Relaxed crystal structures

BaMnO2 (R-3m), relaxed in r2SCAN+U:
{"group": "R-3m", "cell": {"a": 3.52, "c": 17.27}, "sites": [["Ba", "3a", 0, 0, 0], ["Mn", "3b", 0, 0, 0.5], ["O", "6c", 0, 0, 0.2344]]}
